Relaxed structures from a DFT study of the aqueous equilibrium [MoOF3(OH)(H2O)]⁻ + HF ⇌ [MoOF4(H2O)]⁻ + H2O

They can include metastable forms and fragments. Learned potentials proposed many of the starting structures.

A dissolved species (4 F, 2 H, 1 Mo and 2 O atoms, charge -1, doublet), relaxed in B3LYP-D4 in a continuum of water:
9
pbc="F F F"
Mo -0.142 0.472 0.756
F 0.057 2.032 -0.399
F -1.93 0.261 0.011
F 1.799 0.308 0.714
F -0.208 -1.418 1.247
O -0.436 1.194 2.238
O 0.279 -0.576 -1.401
H -0.461 -1.099 -1.748
H 1.043 -1.175 -1.419

A dissolved species (4 F, 1 Mo and 1 O atoms, charge -1, doublet), relaxed in B3LYP-D4 in a continuum of water:
6
pbc="F F F"
Mo 0.04 -0.105 0.04
F 0.046 -0.17 -1.895
F -1.882 -0.245 -0.144
F -0.372 1.01 1.569
F 1.557 1.077 -0.179
O 0.611 -1.567 0.609

A dissolved species (4 F, 2 H, 1 Mo and 2 O atoms, charge -1, doublet), relaxed in B3LYP-D4 in a continuum of water:
9
pbc="F F F"
Mo -0.418 -0.72 0.34
F -0.018 -1.233 -1.497
F -1.811 0.453 -0.372
F 1.379 -1.325 0.803
F -0.318 0.464 1.884
O 0.923 1.135 -0.467
O -1.348 -1.998 0.895
H 0.649 2.011 -0.152
H 0.964 1.213 -1.434

A dissolved species with 12 outer waters (4 F, 26 H, 1 Mo and 14 O atoms, charge -1, doublet), relaxed in B3LYP-D4 in a continuum of water:
45
pbc="F F F"
Mo 0.952 -2.28 -0.462
F -1.002 -2.298 -0.37
F 0.969 -1.453 1.367
F 2.77 -1.621 -0.75
F 0.831 -2.556 -2.396
O 0.474 -0.141 -1.038
O 1.281 -3.84 0.045
H -0.324 0.316 -0.651
H 1.144 0.565 -1.224
O -1.621 1.076 0.107
H -1.558 0.64 0.989
H -2.481 0.749 -0.268
O -3.961 -0.023 -0.759
H -3.619 -0.651 -1.438
H -4.019 -0.566 0.061
O -3.787 -1.522 1.591
H -2.94 -1.179 1.957
H -4.449 -1.345 2.277
O -1.347 -0.437 2.4
H -0.512 -0.881 2.143
H -1.191 -0.065 3.281
O 2.19 1.929 -1.442
H 2.185 2.402 -2.287
H 1.881 2.578 -0.751
O -2.793 -1.903 -2.429
H -2.174 -1.533 -3.098
H -2.195 -2.164 -1.699
O 4.103 0.62 0.102
H 3.78 -0.276 -0.122
H 3.612 1.182 -0.536
O 1.435 3.391 0.682
H 0.461 3.546 0.67
H 1.578 2.608 1.264
O 2.163 1.082 2.055
H 2.929 0.936 1.451
H 1.587 0.321 1.865
O -1.317 3.734 0.568
H -1.568 4.229 -0.227
H -1.513 2.786 0.355
O 3.269 -2.131 2.827
H 2.458 -1.898 2.337
H 3.633 -1.275 3.098
O -0.711 -1.032 -4.099
H -0.082 -1.521 -3.53
H -0.523 -0.098 -3.921

A dissolved species with 12 outer waters (4 F, 26 H, 1 Mo and 14 O atoms, charge -1, doublet), relaxed in B3LYP-D4 in a continuum of water:
45
pbc="F F F"
Mo 0.848 -1.613 0.196
F -1 -2.12 -0.182
F 0.289 -1.143 2.011
F 2.459 -0.509 0.489
F 1.129 -1.495 -1.736
O 0.025 0.513 -0.226
O 1.514 -3.121 0.494
H 0.01 1.186 0.506
H -0.842 0.607 -0.72
O -4.039 0.264 1.778
H -4.339 1.149 1.521
H -3.16 0.408 2.217
O -3.563 -1.218 -0.466
H -3.755 -0.698 0.357
H -2.698 -1.643 -0.3
O -5.547 -3.048 -1.016
H -4.839 -2.385 -0.831
H -5.975 -2.729 -1.824
O -1.621 0.564 3
H -1.051 -0.179 2.717
H -1.132 1.342 2.652
O 1.338 1.892 -2.3
H 1.113 2.833 -2.245
H 0.903 1.475 -1.521
O -0.261 -0.043 -3.665
H 0.264 0.756 -3.45
H 0.148 -0.715 -3.085
O 2.378 -5.756 1.365
H 3.263 -5.901 0.996
H 2.125 -4.869 1.048
O 3.824 1.126 -1.307
H 3.027 1.472 -1.769
H 3.448 0.456 -0.702
O 4.36 3.041 0.59
H 3.992 3.883 0.281
H 4.206 2.406 -0.156
O -2.141 0.791 -1.744
H -1.664 0.437 -2.529
H -2.742 0.074 -1.437
O 0.103 2.351 1.757
H 1.058 2.205 2.003
H 0.03 3.276 1.479
O 2.648 1.646 2.266
H 2.605 0.818 1.749
H 3.263 2.215 1.741
